Relaxed structures: I41/amd Sn(101) on I-42d ZnSnAs2(101)

4 cells of Sn(101) on 2 of ZnSnAs2(101), with [010] along [010]; the film is strained by +0.2% and −1.6% in the plane and +1.0% along its normal. The learned potential PET-MAD placed the film on the substrate, for up to three pairs of terminations. DFT then relaxed up to 6 Å on each side of the interface, with the rest of the substrate held and the rest of the film rigid, and the same atoms of each slab alone.

The interface (40 As, 60 Sn and 20 Zn atoms), relaxed in r2SCAN+rVV10:
120
Lattice="5.8506 0 0 0 13.0893 0 0 0 53.76" pbc="T T F"
As 1.704 2.165 7.111
Zn 0.044 0.653 7.665
Zn 0.465 3.813 8.389
As 1.624 5.968 8.393
As 4.279 12.252 8.476
Sn 2.922 1.294 9.251
Sn 0.326 7.775 9.701
As 1.692 9.927 9.709
As 4.544 3.259 9.956
Sn 2.955 5.232 10.545
Sn 5.843 11.761 10.549
As 1.464 0.705 11.369
As 4.315 7.309 11.409
Zn 2.841 9.264 11.824
Zn 0.029 2.613 11.9
As 1.333 4.598 12.529
As 4.239 11.142 12.536
Zn 2.925 0.01 13.183
Zn 0 6.555 13.183
As 4.388 1.912 13.714
As 1.463 8.457 13.714
Sn 2.925 3.936 14.492
Sn 0 10.481 14.492
As 4.526 5.899 15.146
As 1.6 12.444 15.146
Sn 0 1.318 15.8
Sn 2.925 7.862 15.8
As 1.463 3.342 16.578
As 4.388 9.887 16.578
Zn 0 5.244 17.109
Zn 2.925 11.789 17.109
As 4.25 0.662 17.763
As 1.325 7.207 17.763
Zn 2.925 2.625 18.417
Zn 0 9.17 18.417
As 4.388 4.527 18.948
As 1.463 11.072 18.948
Sn 0 0.007 19.725
Sn 2.925 6.551 19.725
As 1.6 1.97 20.38
As 4.526 8.515 20.38
Sn 0 3.933 21.034
Sn 2.925 10.478 21.034
As 1.463 5.957 21.811
As 4.388 12.502 21.811
Zn 2.925 1.314 22.342
Zn 0 7.859 22.342
As 4.25 3.277 22.997
As 1.325 9.822 22.997
Zn 2.925 5.24 23.651
Zn 0 11.785 23.651
As 1.463 0.597 24.182
As 4.388 7.142 24.182
Sn 0 2.622 24.959
Sn 2.925 9.167 24.959
As 1.6 4.585 25.613
As 4.526 11.13 25.613
Sn 2.925 0.003 26.268
Sn 0 6.548 26.268
As 4.388 2.028 27.045
As 1.463 8.573 27.045
Zn 2.925 3.929 27.576
Zn 0 10.474 27.576
As 4.254 5.866 28.226
As 1.328 12.451 28.235
Zn 2.988 7.855 28.814
Zn 5.778 1.284 28.946
As 1.459 3.168 29.407
As 4.369 9.796 29.404
Sn 5.829 5.162 30.198
Sn 3.003 11.895 30.189
As 1.545 7.204 30.674
As 4.654 0.63 31.04
Sn 0.139 9.291 31.389
Sn 2.781 2.403 31.55
As 4.232 4.529 32.24
As 1.415 11.47 32.269
Zn 2.933 6.56 32.483
As 4.455 8.328 33.253
Zn 2.97 10.148 33.486
Sn 1.74 1.065 33.951
Sn 4.901 4.125 34.844
Sn 4.673 0.904 34.915
Sn 1.834 6.911 35.009
Sn 1.955 3.717 35.447
Sn 4.735 11.062 35.479
Sn 4.825 7.025 35.612
Sn 1.649 10.05 35.83
Sn 4.782 2.255 37.673
Sn 1.845 5.64 37.802
Sn 4.725 8.898 37.849
Sn 1.815 12.256 37.868
Sn 1.85 2.151 38.124
Sn 4.763 5.167 38.438
Sn 1.813 8.616 38.39
Sn 4.743 11.844 38.441
Sn 4.759 0.867 40.55
Sn 1.834 4.139 40.55
Sn 4.759 7.411 40.55
Sn 1.834 10.684 40.55
Sn 1.833 0.542 41.193
Sn 4.758 3.815 41.193
Sn 1.833 7.087 41.193
Sn 4.758 10.359 41.193
Sn 1.834 2.629 43.469
Sn 4.76 5.901 43.469
Sn 1.834 9.173 43.469
Sn 4.76 12.446 43.469
Sn 4.759 2.33 43.948
Sn 1.833 5.602 43.948
Sn 4.759 8.874 43.948
Sn 1.833 12.147 43.948
Sn 1.838 1.127 46.183
Sn 4.764 4.399 46.183
Sn 1.838 7.671 46.183
Sn 4.764 10.944 46.183
Sn 4.763 0.807 46.622
Sn 1.838 4.079 46.622
Sn 4.763 7.351 46.622
Sn 1.838 10.624 46.622

The slab of I-42d ZnSnAs2(101) alone (40 As, 20 Sn and 20 Zn atoms), relaxed in r2SCAN+rVV10:
80
Lattice="5.8506 0 0 0 13.0893 0 0 0 40.32" pbc="T T F"
As 1.704 2.165 6.894
Zn 0.044 0.653 7.448
Zn 0.465 3.813 8.172
As 1.624 5.968 8.176
As 4.279 12.252 8.259
Sn 2.922 1.294 9.034
Sn 0.326 7.775 9.483
As 1.692 9.927 9.492
As 4.544 3.259 9.739
Sn 2.955 5.232 10.328
Sn 5.843 11.761 10.332
As 1.464 0.705 11.152
As 4.315 7.309 11.192
Zn 2.841 9.264 11.607
Zn 0.029 2.613 11.683
As 1.333 4.598 12.312
As 4.239 11.142 12.319
Zn 2.925 0.01 12.966
Zn 0 6.555 12.966
As 4.388 1.912 13.498
As 1.463 8.457 13.498
Sn 2.925 3.936 14.275
Sn 0 10.481 14.275
As 4.526 5.899 14.929
As 1.6 12.444 14.929
Sn 0 1.318 15.583
Sn 2.925 7.862 15.583
As 1.463 3.342 16.36
As 4.388 9.887 16.36
Zn 0 5.244 16.892
Zn 2.925 11.789 16.892
As 4.25 0.662 17.546
As 1.325 7.207 17.546
Zn 2.925 2.625 18.2
Zn 0 9.17 18.2
As 4.388 4.527 18.731
As 1.463 11.072 18.731
Sn 0 0.007 19.508
Sn 2.925 6.551 19.508
As 1.6 1.97 20.163
As 4.526 8.515 20.163
Sn 0 3.933 20.817
Sn 2.925 10.478 20.817
As 1.463 5.957 21.594
As 4.388 12.502 21.594
Zn 2.925 1.314 22.125
Zn 0 7.859 22.125
As 4.25 3.277 22.779
As 1.325 9.822 22.779
Zn 2.925 5.24 23.434
Zn 0 11.785 23.434
As 1.463 0.597 23.965
As 4.388 7.142 23.965
Sn 0 2.622 24.742
Sn 2.925 9.167 24.742
As 1.6 4.585 25.396
As 4.526 11.13 25.396
Sn 2.925 0.003 26.05
Sn 0 6.548 26.05
As 4.388 2.028 26.828
As 1.463 8.573 26.828
Zn 2.925 3.929 27.359
Zn 0 10.474 27.359
As 4.261 5.887 28.017
As 1.319 12.433 28.01
Zn 2.946 7.869 28.645
Zn 5.751 1.217 28.729
As 1.378 3.175 29.138
As 4.388 9.771 29.187
Sn 0.029 5.26 29.988
Sn 2.913 11.8 29.989
As 1.612 7.23 30.598
Sn 3.28 2.725 30.802
As 4.604 0.549 30.855
Sn 5.843 9.189 31.302
As 4.555 4.526 32.141
Zn 3.4 6.678 32.14
As 1.35 11.325 32.066
Zn 2.971 9.838 32.879
As 4.623 8.322 33.446

The strained slab of I41/amd Sn(101) alone (40 Sn atoms), relaxed in r2SCAN+rVV10:
40
Lattice="5.8506 0 0 0 13.0893 0 0 0 25.6" pbc="T T F"
Sn 1.828 0.806 7.196
Sn 4.753 4.079 7.196
Sn 1.828 7.351 7.196
Sn 4.753 10.623 7.196
Sn 4.753 0.475 7.461
Sn 1.828 3.747 7.461
Sn 4.753 7.02 7.461
Sn 1.828 10.292 7.461
Sn 4.753 2.394 9.761
Sn 1.827 5.667 9.761
Sn 4.753 8.939 9.761
Sn 1.827 12.211 9.761
Sn 1.827 2.121 10.177
Sn 4.753 5.393 10.177
Sn 1.827 8.666 10.177
Sn 4.753 11.938 10.177
Sn 4.749 0.872 12.47
Sn 1.823 4.144 12.47
Sn 4.749 7.416 12.47
Sn 1.823 10.688 12.47
Sn 1.822 0.547 13.113
Sn 4.748 3.82 13.113
Sn 1.822 7.092 13.113
Sn 4.748 10.364 13.113
Sn 1.824 2.633 15.389
Sn 4.749 5.906 15.389
Sn 1.824 9.178 15.389
Sn 4.749 12.45 15.389
Sn 4.748 2.335 15.868
Sn 1.823 5.607 15.868
Sn 4.748 8.879 15.868
Sn 1.823 12.152 15.868
Sn 1.828 1.132 18.103
Sn 4.753 4.404 18.103
Sn 1.828 7.676 18.103
Sn 4.753 10.949 18.103
Sn 4.752 0.811 18.541
Sn 1.827 4.084 18.541
Sn 4.752 7.356 18.541
Sn 1.827 10.628 18.541
